Relaxed structures from a DFT study of an O vacancy near the interface of amorphous Al2O3 on amorphous InGaZn4O7

They can include metastable forms and reference structures, such as a clean host or a free molecule. Learned potentials proposed many of the starting structures, and made any amorphous part.

A periodic cell (Al52Ga11In11O154Zn44, charge +2), relaxed in r2SCAN:
272
Lattice="11 0 0 0 11 0 0 0 25.5228" pbc="T T T"
O 2.174 0.336 0.032
Al 3.614 1.369 0.069
Zn 3.567 4.404 0.062
Zn 0.542 1.329 0.219
O 5.517 3.903 0.175
O 8.555 7.763 0.189
Al 10.68 4.582 0.374
Zn 2.247 6.984 0.397
Zn 10.51 7.914 0.444
Zn 5.085 8.658 0.409
Ga 6.636 0.513 0.524
O 6.989 9.742 0.608
In 7.554 5.823 0.674
O 3.204 8.855 0.807
Zn 8.616 2.319 1.427
O 6.013 7.207 1.442
O 2.988 5.606 1.453
O 3.947 1.898 1.725
O 10.414 1.566 1.849
O 6.869 1.379 2.132
O 7.756 3.992 2.076
O 0.874 7.611 2.092
In 7.742 8.455 2.139
O 10.845 4.476 2.166
In 5.703 3.2 2.272
Zn 4.464 6.523 2.38
Zn 1.348 5.706 2.585
O 8.704 6.611 2.585
Zn 2.363 8.899 2.638
Zn 10.704 10.9 2.79
O 9.539 9.366 2.972
Ga 3.052 0.958 3.058
O 1.669 10.686 3.052
Zn 0.332 2.776 3.179
O 4.889 4.881 3.32
Zn 10.478 7.675 3.511
In 8.948 4.82 3.642
O 3.804 7.91 3.621
O 6.956 9.583 3.679
Zn 6.323 0.603 3.837
O 2.152 2.421 3.842
O 4.407 10.974 3.813
O 5.444 2.496 4.411
O 1.956 5.46 4.448
Zn 5.245 8.981 4.44
In 3.447 3.85 4.635
Ga 8.662 10.017 4.617
O 10.203 3.369 4.73
O 10.304 0.168 4.802
Zn 5.752 5.777 4.821
O 0.954 8.391 4.826
O 9.957 6.327 5.049
Zn 2.624 7.288 5.064
Zn 1.087 10.345 5.125
O 7.567 5.017 5.279
O 7.675 0.446 5.353
O 6.375 7.4 5.57
Zn 4.341 0.592 5.676
In 0.382 4.844 5.746
O 8.934 8.664 5.846
Zn 9.427 1.586 5.881
Ga 8.151 6.874 5.907
O 4.65 4.681 6.077
O 2.477 0.272 6.154
In 6.453 3.264 6.161
O 5.032 9.78 6.22
In 10.797 8.001 6.569
O 1.826 3.588 6.677
O 3.303 7.711 6.813
Zn 1.483 1.678 6.87
Zn 6.655 10.781 6.893
O 5.432 1.467 7.079
O 8.199 2.466 7.13
Zn 5.378 8.142 7.218
Zn 2.907 9.615 7.343
O 0.583 6.197 7.418
O 0.864 9.476 7.501
O 10.73 1.488 7.58
O 8.706 6.862 7.742
Zn 4.67 5.127 7.944
O 6.226 4.027 8.217
Zn 2.353 6.819 8.19
O 6.778 9.6 8.414
Zn 9.697 2.865 8.479
Ga 1.952 3.814 8.528
O 5.588 6.757 8.536
Zn 4.209 1.195 8.559
Zn 0.112 10.85 8.599
Zn 6.941 2.29 8.712
Zn 7.283 5.637 8.765
Zn 10.232 5.747 8.873
O 3.854 10.314 8.925
O 2.596 2.156 8.999
O 3.104 5.122 9.1
O 8.784 4.478 9.244
In 8.349 8.469 9.161
O 0.375 4.034 9.412
O 9.548 10.118 9.642
O 2.39 7.718 9.843
O 5.682 1.372 9.942
Zn 5.688 10.211 10.023
O 8.557 2.037 10.059
O 10.377 7.135 10.239
O 1.147 10.979 10.28
Zn 5.543 7.298 10.382
O 7.529 7.046 10.454
Ga 8.522 0.326 10.699
In 2.844 9.625 10.67
Ga 8.39 3.73 10.931
In 2.129 1.702 11.022
Ga 1.04 7.276 10.951
Zn 3.503 5.15 11.053
O 4.758 8.856 11.22
Zn 10.767 9.956 11.339
O 7.199 10.268 11.283
Ga 5.426 2.43 11.395
O 6.619 3.857 11.381
Zn 0.345 4.388 11.359
O 3.759 3.259 11.66
O 9.536 4.897 11.812
Zn 8.968 6.907 11.792
O 3.435 0.319 11.875
O 4.901 6.15 11.929
O 1.672 5.775 11.971
O 1.172 8.787 12.001
O 9.642 0.309 12.175
O 0.639 2.64 12.153
Zn 6.399 5.29 12.743
O 9.416 8.554 12.772
Zn 4.796 7.908 12.939
Ga 10.13 1.83 13.04
Zn 7.819 9.656 13.012
O 5.624 1.576 13.128
O 8.499 2.746 13.107
Al 4.058 0.591 13.478
O 7.949 6.141 13.643
Zn 9.182 4.681 13.742
Al 2.05 6.142 13.731
Zn 0.105 8.619 13.665
Zn 4.166 3.441 13.75
O 3.082 7.569 13.818
O 6.369 8.381 14.074
O 3.141 1.837 14.234
Ga 7.01 2.374 14.168
Zn 1.443 2.778 14.18
O 6.07 4.061 14.316
O 0.101 1.298 14.441
O 2.639 4.601 14.377
O 4.204 10.04 14.408
O 10.711 3.963 14.472
O 0.583 6.805 14.509
O 7.219 10.708 14.592
O 1.268 9.705 14.82
Al 7.521 7.306 14.934
Al 2.849 8.909 14.938
Al 5.811 9.802 15.251
Al 0.336 0.029 15.559
O 7.74 1.928 15.831
O 9.053 7.826 15.839
O 9.675 10.438 15.949
Al 8.098 0.229 16.006
Al 5.877 4.803 16.049
O 4.256 5.703 16.043
Al 10.654 6.979 15.953
O 4.642 3.249 16.246
Al 10.824 3.886 16.186
Al 3.133 4.264 16.194
O 6.691 6.435 16.178
O 1.537 3.281 16.3
O 5.357 0.173 16.579
O 3.053 8.251 16.559
O 10.178 5.503 16.719
O 6.421 8.922 16.692
O 7.416 4.23 16.972
O 0.842 0.576 17.071
O 0.237 8.242 17.083
Al 9.649 9.072 17.052
Al 4.88 1.777 17.183
O 9.835 2.995 17.268
Al 7.961 2.594 17.549
Al 3.579 6.514 17.506
Al 1.611 1.994 17.565
Al 8.629 5.315 17.658
O 7.752 10.996 17.75
Al 6.437 7.45 17.788
O 3.284 1.528 17.944
O 2.9 4.824 17.88
Al 1.844 8.618 17.857
Al 6.097 10.245 18.006
O 6.206 2.373 18.252
O 5.075 6.495 18.465
O 7.826 6.619 18.534
O 2.425 7.203 18.665
O 9.443 9.455 18.74
O 2.204 10.034 18.807
O 1.092 2.956 18.942
O 8.804 1.915 19.082
O 5.926 8.799 19.061
Al 10.208 3.078 19.155
O 9.166 4.571 19.204
O 5.098 0.152 19.329
Al 8.934 0.168 19.294
Al 3.33 0.319 19.253
Al 2.476 4.223 19.491
Al 5.751 3.132 19.761
O 3.941 3.173 20.066
O 6.474 4.721 20.104
O 1.113 5.306 20.105
Al 5.196 5.941 20.147
O 0.715 8.421 20.13
Al 9.986 8.518 20.117
Al 8.167 5.643 20.225
O 10.667 0.27 20.277
Al 2.015 6.975 20.377
Al 1.171 10.154 20.43
O 9.293 7.023 20.508
O 3.551 5.614 20.645
Al 5.023 8.661 20.595
O 7.734 10.827 20.584
O 2.445 0.42 20.784
Al 6.088 0.378 20.91
O 10.543 3.023 20.976
O 3.289 8.359 20.999
O 5.863 2.099 21.172
O 5.856 7.186 21.216
Al 0.574 4.359 21.462
Al 10.739 1.424 21.71
O 9.52 9.213 21.686
O 5.275 10.005 21.677
Al 4.189 2.676 21.85
O 2.213 3.75 22.056
O 8.371 5.565 22.08
O 1.819 6.657 22.17
Al 9.015 7.309 22.245
Al 8.383 10.494 22.262
O 0.943 10.08 22.361
O 9.219 1.137 22.543
Al 3.281 5.361 22.542
Al 2.346 0.327 22.59
O 3.942 1.171 22.768
O 4.709 4.12 22.809
Al 2.958 8.096 22.781
O 6.815 0.345 23.002
O 1.065 1.62 22.961
O 10.792 4.809 22.996
O 7.617 7.972 23.031
Al 5.961 7.248 23.123
O 4.199 6.855 23.177
O 10.431 7.509 23.312
O 7.545 3.392 23.41
Al 8.959 4.577 23.377
Al 10.606 9.333 23.401
Al 5.052 10.585 23.411
O 3.241 9.869 23.513
Al 7.885 1.675 23.571
Al 0.813 6.367 23.694
Al 1.643 3.269 23.805
O 8.95 9.97 23.93
Al 6.031 4.235 24.005
O 2.271 5.098 24.104
O 5.737 8.892 24.119
O 6.522 5.9 24.227
O 1.928 7.882 24.259
Al 7.691 8.909 24.589
O 3.033 2.752 24.767
Al 2.115 9.59 25.047
O 5.039 0.435 25.101
O 0.397 3.163 25.137
O 0.29 9.568 25.109
O 9.069 4.731 25.155
O 8.008 1.486 25.293
O 0.337 6.15 25.456

A periodic cell (Al52Ga11In11O154Zn44), relaxed in r2SCAN:
272
Lattice="11 0 0 0 11 0 0 0 25.5228" pbc="T T T"
Al 3.622 1.351 0.048
Zn 3.555 4.386 0.051
Zn 0.556 1.325 0.22
O 5.507 3.878 0.177
O 8.565 7.754 0.182
Al 10.687 4.57 0.35
Zn 2.248 6.971 0.386
Zn 10.518 7.897 0.447
Zn 5.088 8.637 0.388
Ga 6.649 0.503 0.517
O 7.01 9.733 0.586
In 7.568 5.819 0.676
O 3.206 8.841 0.797
Zn 8.618 2.309 1.434
O 2.986 5.595 1.444
O 6.008 7.2 1.437
O 3.942 1.875 1.707
O 10.421 1.554 1.844
O 6.869 1.369 2.126
O 7.753 3.984 2.072
O 10.847 4.467 2.141
O 0.864 7.601 2.091
In 7.742 8.455 2.131
In 5.691 3.193 2.28
Zn 4.455 6.519 2.385
Zn 1.343 5.699 2.582
O 8.687 6.599 2.569
Zn 2.35 8.901 2.637
Zn 10.718 10.895 2.821
O 9.53 9.366 2.97
O 1.665 10.682 3.032
Ga 3.038 0.952 3.054
Zn 0.326 2.777 3.175
O 4.865 4.877 3.324
Zn 10.477 7.683 3.532
In 8.935 4.819 3.647
O 3.785 7.907 3.621
O 6.94 9.585 3.664
Zn 6.309 0.616 3.847
O 2.153 2.436 3.807
O 4.399 10.982 3.812
O 5.468 2.506 4.396
O 1.939 5.465 4.446
Zn 5.238 8.973 4.445
Ga 8.638 10.019 4.617
O 10.192 3.369 4.714
In 3.417 3.85 4.666
O 10.273 0.169 4.808
Zn 5.729 5.765 4.831
O 0.915 8.376 4.841
O 9.943 6.307 5.04
Zn 2.595 7.302 5.076
O 7.55 5.017 5.275
Zn 1.004 10.32 5.265
O 7.656 0.445 5.361
O 6.347 7.397 5.565
Zn 4.307 0.581 5.678
In 0.369 4.832 5.755
O 8.912 8.643 5.816
Zn 9.424 1.588 5.922
Ga 8.118 6.861 5.918
O 4.639 4.673 6.089
O 2.456 0.284 6.161
In 6.446 3.249 6.184
O 5.018 9.782 6.21
In 10.748 7.955 6.603
O 1.838 3.602 6.66
O 3.267 7.733 6.824
Zn 6.624 10.816 6.912
Zn 1.529 1.676 7.008
O 5.393 1.478 7.053
O 8.191 2.476 7.154
Zn 5.379 8.171 7.242
O 0.57 6.176 7.432
O 0.799 9.536 7.395
Zn 2.893 9.63 7.365
O 10.715 1.519 7.583
O 8.723 6.87 7.732
Zn 4.673 5.151 7.959
O 6.234 4.059 8.206
Zn 2.339 6.827 8.214
O 6.731 9.594 8.396
Zn 9.693 2.88 8.548
Ga 1.962 3.856 8.522
O 5.583 6.775 8.535
Zn 4.234 1.222 8.59
Zn 0.07 10.859 8.592
Zn 6.972 2.384 8.811
O 2.557 2.145 8.906
Zn 7.286 5.626 8.865
Zn 10.218 5.733 8.941
O 3.834 10.334 8.935
O 3.109 5.148 9.109
In 8.327 8.494 9.151
O 0.384 4.032 9.412
O 8.778 4.468 9.361
O 9.504 10.151 9.592
O 2.334 7.742 9.848
O 5.673 1.42 9.958
Zn 5.646 10.23 10.043
O 8.545 2.047 10.081
O 10.376 7.193 10.21
O 1.13 10.974 10.239
O 7.511 7.063 10.414
Zn 5.526 7.315 10.39
Ga 8.5 0.337 10.714
In 2.816 9.629 10.702
In 2.108 1.699 10.974
Ga 1.02 7.282 11.018
Ga 8.406 3.693 11.13
Zn 3.457 5.211 11.127
O 4.724 8.855 11.24
O 7.179 10.248 11.245
Zn 10.72 9.93 11.318
Ga 5.403 2.479 11.443
O 6.588 3.909 11.354
Zn 0.376 4.39 11.383
O 3.688 3.252 11.53
O 3.443 0.351 11.838
O 9.59 4.963 11.848
Zn 8.932 6.946 11.756
O 4.943 6.162 11.913
O 1.657 5.784 12.003
O 1.158 8.828 12.007
O 9.662 0.327 12.132
O 0.616 2.612 12.111
O 9.373 8.658 12.609
Zn 6.417 5.285 12.812
O 8.463 2.697 12.937
Ga 10.097 1.855 13.01
Zn 4.717 7.848 12.963
Zn 7.723 9.612 12.998
O 5.671 1.571 13.106
Al 4.095 0.67 13.435
Zn 3.51 3.797 13.579
O 7.992 6.256 13.605
Zn 10.982 8.639 13.657
Zn 9.631 5.262 13.807
O 2.983 7.568 13.846
Al 1.992 6.08 13.948
O 3.128 1.911 14.133
Ga 7.038 2.458 14.138
O 6.283 8.344 14.087
Zn 1.374 2.641 14.213
O 0.222 6.765 14.192
O 0.025 1.251 14.421
O 10.757 3.908 14.439
O 6.238 4.112 14.357
O 4.173 10.101 14.362
O 7.214 10.619 14.608
O 1.222 9.683 14.784
Al 2.835 8.966 14.904
Al 7.512 7.325 14.961
Al 5.752 9.792 15.24
Al 0.324 0.005 15.548
O 7.801 1.884 15.779
O 1.778 5.795 15.82
O 8.948 7.871 15.847
Al 8.112 0.171 15.987
Al 5.893 4.755 16.024
O 4.316 5.697 16.014
Al 0.243 6.719 15.991
O 9.706 10.421 15.99
Al 10.902 3.92 16.169
O 6.762 6.387 16.226
O 1.606 3.225 16.261
O 4.635 3.278 16.259
Al 3.092 4.353 16.254
O 3.134 8.384 16.541
O 5.347 0.19 16.558
O 10.142 5.511 16.641
O 6.248 8.887 16.692
O 0.951 0.535 17.018
O 7.432 4.185 16.973
O 0.341 8.189 17.015
Al 9.714 8.943 16.966
Al 4.893 1.801 17.146
O 9.932 2.963 17.219
Al 3.557 6.506 17.444
Al 1.658 1.975 17.544
Al 8.019 2.578 17.487
Al 8.582 5.382 17.558
O 7.736 10.93 17.729
Al 6.43 7.45 17.782
Al 1.913 8.662 17.808
O 3.322 1.526 17.962
O 3.06 4.768 17.985
Al 6.071 10.223 17.97
O 6.241 2.323 18.235
O 5.04 6.561 18.465
O 7.797 6.607 18.571
O 2.416 7.21 18.613
O 9.519 9.409 18.675
O 2.215 10.035 18.832
O 1.129 2.932 18.93
O 8.861 1.866 19.004
Al 10.234 3.077 19.085
O 9.174 4.563 19.113
O 6.018 8.811 19.096
Al 8.947 0.111 19.213
O 5.1 0.117 19.328
Al 3.343 0.324 19.259
Al 2.529 4.183 19.538
Al 5.784 3.092 19.73
O 3.98 3.103 20.118
O 6.472 4.692 20.073
O 1.132 5.3 20.073
Al 5.204 5.923 20.104
Al 10.016 8.489 20.078
Al 8.19 5.62 20.163
O 0.742 8.401 20.162
O 10.695 0.242 20.274
Al 2.026 6.965 20.334
Al 1.191 10.136 20.433
O 9.356 6.976 20.484
O 3.574 5.573 20.646
Al 5.066 8.633 20.579
O 7.783 10.818 20.56
Al 6.124 0.329 20.849
O 2.469 0.399 20.8
O 10.534 3.026 20.931
O 3.329 8.329 20.979
O 5.943 2.054 21.155
O 5.869 7.146 21.21
Al 0.552 4.372 21.425
Al 10.751 1.429 21.665
O 9.526 9.178 21.654
O 5.324 9.978 21.669
Al 4.305 2.614 21.853
O 2.174 3.772 22.033
O 8.364 5.545 22.041
O 1.838 6.643 22.147
Al 9.033 7.291 22.206
Al 8.423 10.488 22.235
O 0.967 10.053 22.376
O 9.247 1.133 22.534
Al 3.284 5.329 22.516
Al 2.364 0.311 22.591
O 3.981 1.138 22.774
O 4.721 4.075 22.82
Al 2.982 8.066 22.756
O 1.08 1.611 22.927
O 6.856 0.31 23.02
O 10.779 4.809 22.973
O 7.639 7.932 23.025
Al 5.98 7.211 23.102
O 4.215 6.819 23.171
O 10.442 7.487 23.292
O 7.55 3.371 23.412
Al 8.949 4.578 23.355
Al 10.628 9.303 23.389
Al 5.086 10.561 23.395
O 3.272 9.84 23.498
Al 7.911 1.654 23.567
Al 0.826 6.352 23.67
Al 1.645 3.254 23.767
O 8.979 9.945 23.905
Al 6.038 4.21 24.016
O 2.276 5.081 24.091
O 5.759 8.862 24.108
O 6.538 5.871 24.228
O 1.948 7.86 24.238
Al 7.709 8.892 24.565
O 3.028 2.732 24.748
Al 2.127 9.566 25.02
O 5.052 0.413 25.095
O 0.4 3.149 25.109
O 9.074 4.726 25.138
O 0.305 9.532 25.103
O 8.03 1.474 25.293
O 0.347 6.138 25.437
O 2.179 0.321 25.505

A periodic cell (Al52Ga11In11O154Zn44, charge +2), relaxed in r2SCAN:
272
Lattice="11 0 0 0 11 0 0 0 25.5228" pbc="T T T"
Al 3.643 1.34 0.029
Zn 3.551 4.359 0.077
Zn 0.56 1.303 0.207
O 5.51 3.88 0.198
O 8.577 7.744 0.19
Al 10.686 4.55 0.361
Zn 2.251 6.969 0.413
Zn 5.101 8.64 0.41
Ga 6.663 0.488 0.532
Zn 10.522 7.88 0.465
O 7.027 9.721 0.595
In 7.577 5.814 0.7
O 3.219 8.841 0.807
Zn 8.625 2.305 1.416
O 2.985 5.576 1.448
O 6.019 7.195 1.444
O 3.945 1.866 1.69
O 10.42 1.536 1.823
O 6.886 1.36 2.132
O 7.752 3.967 2.068
O 0.881 7.583 2.084
In 7.746 8.445 2.141
O 10.835 4.444 2.153
In 5.699 3.172 2.276
Zn 4.466 6.497 2.367
Zn 1.338 5.668 2.568
O 8.688 6.585 2.574
Zn 2.354 8.896 2.635
Zn 10.698 10.874 2.784
Ga 3.045 0.94 3.032
O 9.535 9.338 2.982
O 1.659 10.679 3.013
Zn 0.317 2.741 3.171
O 4.865 4.851 3.306
Zn 10.481 7.653 3.497
In 8.94 4.788 3.628
O 3.8 7.895 3.591
O 6.958 9.583 3.675
Zn 6.324 0.596 3.839
O 2.149 2.414 3.79
O 4.403 10.96 3.787
O 5.448 2.471 4.394
O 1.936 5.448 4.431
Zn 5.228 8.985 4.406
In 3.414 3.828 4.631
Ga 8.654 10.006 4.63
O 10.184 3.345 4.713
O 10.276 0.167 4.782
Zn 5.727 5.753 4.797
O 0.939 8.396 4.79
O 9.936 6.316 5.018
Zn 2.598 7.28 5.013
O 7.545 4.991 5.246
Zn 1.039 10.355 5.173
O 7.668 0.439 5.369
O 6.356 7.386 5.515
Zn 4.318 0.593 5.649
In 0.362 4.817 5.721
Zn 9.413 1.565 5.911
Ga 8.129 6.845 5.854
O 8.912 8.651 5.876
O 2.465 0.299 6.128
In 6.439 3.249 6.15
O 4.63 4.658 6.053
O 5.016 9.777 6.19
In 10.806 7.992 6.535
O 1.796 3.566 6.649
O 3.254 7.752 6.751
Zn 6.612 10.789 6.883
Zn 1.458 1.639 6.97
O 5.403 1.476 7.053
O 8.186 2.485 7.149
Zn 5.32 8.114 7.148
Zn 2.868 9.638 7.315
O 0.553 6.188 7.373
O 0.791 9.574 7.389
O 10.672 1.439 7.6
O 8.622 6.771 7.685
Zn 4.606 5.073 7.928
Zn 2.38 6.773 8.111
O 6.183 4.021 8.201
O 6.728 9.61 8.398
Zn 4.184 1.284 8.544
Zn 9.676 2.854 8.518
Ga 1.893 3.829 8.507
O 5.474 6.745 8.475
Zn 6.941 2.317 8.727
Zn 7.203 5.622 8.747
Zn 0.032 10.81 8.653
Zn 10.147 5.696 8.763
O 2.469 2.111 8.915
O 3.804 10.39 8.891
In 8.313 8.439 9.013
O 3.045 5.134 9.062
O 0.265 3.998 9.317
O 8.701 4.482 9.324
O 2.178 7.908 9.61
O 9.436 10.09 9.651
O 5.628 1.468 9.924
O 10.268 7.193 10.038
Zn 5.589 10.208 9.955
O 8.531 2.043 10.107
O 7.407 7.059 10.323
Zn 5.429 7.248 10.328
O 1.015 10.925 10.375
In 2.761 9.655 10.587
Ga 8.41 0.307 10.671
Ga 0.963 7.196 10.729
In 2.068 1.704 10.982
Ga 8.348 3.725 11.005
O 4.636 8.814 11.142
Zn 3.386 5.146 11.183
Zn 0.263 4.382 11.314
O 6.967 10.448 11.299
Ga 5.343 2.537 11.37
Zn 10.58 9.807 11.436
O 3.637 3.22 11.457
O 6.589 3.902 11.479
Zn 8.901 6.834 11.504
O 1.577 5.726 11.608
O 3.361 0.291 11.862
O 9.461 4.965 11.883
O 4.888 6.151 11.97
O 1.058 8.63 11.967
O 0.513 2.61 12.063
O 9.475 0.224 12.193
O 9.143 8.556 12.441
Zn 6.416 5.351 12.827
Ga 10.094 1.732 12.949
Zn 4.702 7.918 12.887
Zn 7.585 9.688 12.93
O 8.558 2.786 13.121
O 5.588 1.686 13.18
Al 4.016 0.697 13.402
Al 1.404 8.226 13.608
Zn 9.283 4.749 13.852
O 7.939 6.241 13.865
O 3.084 7.934 13.908
O 3.047 2.023 14.017
Zn 9.551 7.78 14.078
O 6.226 8.496 14.076
Ga 7.126 2.338 14.194
Zn 1.292 2.74 14.182
Zn 4.436 3.23 14.238
O 0.085 1.202 14.345
O 6.174 4.074 14.412
O 0.301 7.175 14.432
O 10.878 4.059 14.527
O 4.259 10.339 14.524
O 7.284 10.792 14.605
O 1.433 9.701 14.688
Al 7.215 7.414 15.105
Al 3.083 9.168 15.169
Al 5.847 9.98 15.299
Al 0.409 10.95 15.466
O 8.72 8.071 15.826
O 7.912 1.943 15.86
Al 8.229 0.226 16.031
O 4.138 5.562 16.039
O 9.788 10.42 15.955
Al 5.852 4.782 16.133
Al 0.401 6.758 16.144
O 1.705 3.064 16.249
O 4.632 3.196 16.274
Al 0.135 4.2 16.262
O 6.458 6.458 16.289
O 1.54 5.486 16.383
Al 2.994 4.267 16.539
O 5.458 0.258 16.64
O 10.022 5.755 16.57
O 3.154 8.383 16.704
O 6.268 8.93 16.686
O 1.077 0.404 16.948
O 7.454 4.287 16.939
Al 9.703 8.989 17.001
O 0.348 8.274 17.064
O 10.041 3.242 17.246
Al 4.957 1.795 17.314
Al 8.117 2.712 17.511
Al 1.68 1.862 17.569
Al 8.659 5.399 17.623
Al 3.534 6.445 17.554
O 7.823 10.89 17.736
Al 6.378 7.495 17.859
O 3.361 1.507 18.03
Al 1.893 8.673 17.973
Al 6.15 10.26 18.034
O 3.242 4.659 18.21
O 6.321 2.433 18.287
O 5.01 6.584 18.537
O 7.788 6.638 18.55
O 2.365 7.144 18.658
O 9.551 9.416 18.705
O 8.999 1.862 18.89
O 1.177 2.86 18.947
O 2.297 10.062 18.923
Al 10.315 3.128 19.098
O 5.998 8.838 19.114
Al 9.027 0.128 19.241
O 9.136 4.562 19.17
O 5.197 0.207 19.369
Al 3.418 0.355 19.376
Al 2.561 4.096 19.73
Al 5.832 3.102 19.824
O 6.472 4.72 20.116
O 1.116 5.263 20.084
O 0.773 8.419 20.129
Al 10.041 8.492 20.102
O 4.031 3.018 20.23
Al 8.163 5.649 20.207
Al 5.181 5.915 20.166
O 10.734 0.249 20.299
Al 2.014 6.919 20.38
O 9.357 6.986 20.491
Al 1.231 10.147 20.502
Al 5.059 8.624 20.611
O 7.845 10.838 20.564
O 3.57 5.533 20.717
O 2.503 0.412 20.882
O 10.541 3.036 20.938
Al 6.202 0.336 20.95
O 3.331 8.292 20.998
O 6.047 2.072 21.24
O 5.878 7.15 21.23
Al 0.514 4.399 21.468
Al 10.776 1.447 21.687
O 9.565 9.176 21.672
O 5.319 9.977 21.672
Al 4.405 2.569 21.949
O 2.142 3.786 22.017
O 8.363 5.564 22.062
O 1.819 6.633 22.172
Al 9.045 7.3 22.227
Al 8.475 10.485 22.253
O 0.99 10.039 22.412
O 9.269 1.141 22.546
Al 3.285 5.31 22.567
Al 2.383 0.306 22.666
O 4.029 1.104 22.836
Al 2.985 8.046 22.783
O 1.094 1.611 22.949
O 4.729 4.067 22.865
O 6.878 0.292 22.984
O 10.752 4.818 23.006
O 7.647 7.951 23.026
Al 5.992 7.211 23.13
O 4.223 6.803 23.193
O 10.446 7.486 23.319
O 7.549 3.375 23.424
Al 8.928 4.593 23.387
Al 10.65 9.295 23.432
Al 5.095 10.52 23.421
O 3.29 9.807 23.512
Al 7.916 1.658 23.561
Al 0.82 6.342 23.704
Al 1.649 3.246 23.778
O 9.003 9.947 23.923
Al 6.051 4.216 24.054
O 2.267 5.061 24.103
O 5.768 8.851 24.122
O 6.565 5.873 24.241
O 1.948 7.842 24.26
Al 7.731 8.888 24.58
O 3.051 2.725 24.731
Al 2.14 9.549 25.037
O 5.073 0.384 25.11
O 0.412 3.138 25.12
O 0.319 9.524 25.139
O 9.069 4.709 25.165
O 8.023 1.462 25.284
O 2.193 0.319 25.446
O 0.347 6.119 25.461
